Relaxed surfaces of Ca2InN (Cmcm)

Miller indices refer to the conventional cell with roughly a = 3.4 Å, b = 19.8 Å, c = 4.9 Å. A slab's termination, or an adsorbate's site, needn't be the most stable one. Unless it was free, the lattice is the bulk crystal's, which may come from another functional.

A (001) slab (12 Ca, 6 In and 6 N atoms), relaxed in LDA:
24
Lattice="3.399 0 0 -1.6995 9.8664 0 0 0 27.1973" pbc="T T F"
Ca 0 2.432 7.392
In 0 9.103 7.407
N 1.699 3.938 7.632
Ca 0 5.502 7.558
In 1.699 0.783 9.883
N 0 5.923 9.91
Ca 1.699 7.473 9.944
Ca 1.699 4.258 9.965
Ca 0 2.36 12.41
N 1.699 3.922 12.398
Ca 0 5.562 12.378
In 0 9.104 12.368
In 1.699 0.763 14.829
Ca 1.699 4.304 14.819
N 0 5.945 14.8
Ca 1.699 7.506 14.787
Ca 0 5.609 17.232
Ca 0 2.393 17.253
N 1.699 3.943 17.287
In 0 9.083 17.314
Ca 1.699 4.364 19.64
N 0 5.929 19.565
In 1.699 0.763 19.79
Ca 1.699 7.434 19.805

A (150) slab (16 Ca, 8 In and 8 N atoms), relaxed in LDA:
32
Lattice="4.8709 0 0 0 13.0212 0 0 0 23.7575" pbc="T T F"
Ca 1.218 12.992 7.563
Ca 3.653 2.536 7.805
In 1.218 4.626 7.922
N 3.653 0.367 7.984
N 1.218 10.763 8.069
Ca 3.653 11.068 8.12
Ca 1.218 8.489 8.305
In 3.653 6.018 8.654
In 1.218 2.541 10.187
Ca 3.653 0.366 10.292
Ca 1.218 10.893 10.344
N 1.218 8.524 10.579
N 3.653 11.145 10.567
Ca 3.653 8.805 10.803
Ca 1.218 6.258 10.901
In 3.653 3.938 11.006
In 1.218 0.498 12.751
Ca 3.653 11.199 12.857
Ca 1.218 8.652 12.954
N 1.218 6.312 13.191
N 3.653 8.934 13.178
Ca 3.653 6.565 13.414
Ca 1.218 4.07 13.465
In 3.653 1.896 13.57
In 1.218 11.439 15.103
Ca 3.653 8.968 15.453
Ca 1.218 6.39 15.637
N 3.653 6.695 15.688
N 1.218 4.07 15.774
In 3.653 12.831 15.835
Ca 1.218 1.9 15.952
Ca 3.653 4.466 16.194

A (041) slab (12 Ca, 6 In and 6 N atoms), relaxed in LDA:
24
Lattice="3.399 0 0 -1.6995 13.8654 0 0 0 24.5765" pbc="T T F"
Ca 0 3.031 7.621
Ca 1.699 6.206 7.928
In 0 8.98 8.496
N 1.699 2.053 8.74
N 0 5.047 8.876
In 0 11.717 9.201
Ca 0 0.707 9.57
Ca 1.699 3.898 10.158
Ca 0 6.55 10.974
Ca 1.699 9.619 11.392
In 0 12.473 12.033
N 1.699 5.392 12.091
In 1.699 1.393 12.544
N 0 8.474 12.485
Ca 0 4.246 13.185
Ca 1.699 7.315 13.602
Ca 0 9.967 14.418
Ca 1.699 13.158 15.007
In 1.699 2.149 15.376
N 1.699 8.818 15.7
N 0 11.813 15.837
In 1.699 4.885 16.08
Ca 0 7.659 16.649
Ca 1.699 10.834 16.956

A (021) slab (12 Ca, 6 In and 6 N atoms), relaxed in LDA:
24
Lattice="3.399 0 0 -1.6995 11.0033 0 0 0 28.2068" pbc="T T F"
Ca 1.699 2.779 7.568
N 0 1.536 8.355
In 0 5.389 8.915
Ca 1.699 0.072 9.002
In 0 7.887 10.357
Ca 0 2.276 10.605
N 1.699 0.777 11.267
Ca 1.699 5.111 11.903
Ca 1.699 10.378 11.976
N 0 3.695 12.576
Ca 1.699 2.216 13.312
In 0 7.627 13.321
Ca 0 4.475 14.894
In 0 10.067 14.886
N 1.699 2.996 15.631
Ca 1.699 7.316 16.231
Ca 0 1.579 16.304
N 0 5.914 16.94
Ca 1.699 4.415 17.602
In 0 9.807 17.85
Ca 0 6.619 19.204
In 1.699 1.302 19.292
N 1.699 5.155 19.851
Ca 0 3.911 20.639

A (011) slab (20 Ca, 10 In and 10 N atoms), relaxed in LDA:
40
Lattice="3.399 0 0 0 20.3251 0 0 0 26.4711" pbc="T T F"
In 0 8.373 7.61
Ca 0 17.025 7.929
Ca 0 5.021 8.404
N 1.699 15.629 8.419
Ca 0 14.066 8.733
N 1.699 3.528 8.853
Ca 0 2 8.984
In 0 10.642 9.396
In 1.699 19.307 9.737
Ca 1.699 7.542 10.31
N 0 6.022 10.583
Ca 1.699 15.876 10.77
Ca 1.699 4.406 11.035
N 0 14.26 11.104
Ca 1.699 12.745 11.499
In 1.699 1.026 11.809
In 0 9.717 12.217
Ca 0 18.343 12.631
N 1.699 16.81 13.011
Ca 0 6.272 13.068
Ca 0 15.22 13.404
N 1.699 4.682 13.46
Ca 0 3.149 13.84
In 0 11.776 14.254
In 1.699 0.142 14.662
Ca 1.699 8.748 14.972
N 0 7.233 15.367
Ca 1.699 17.087 15.436
Ca 1.699 5.617 15.701
N 0 15.47 15.889
Ca 1.699 13.95 16.161
In 1.699 2.185 16.734
In 0 10.851 17.075
Ca 0 19.492 17.487
N 1.699 17.965 17.618
Ca 0 7.426 17.738
N 1.699 5.863 18.052
Ca 0 16.471 18.067
Ca 0 4.467 18.542
In 0 13.12 18.861
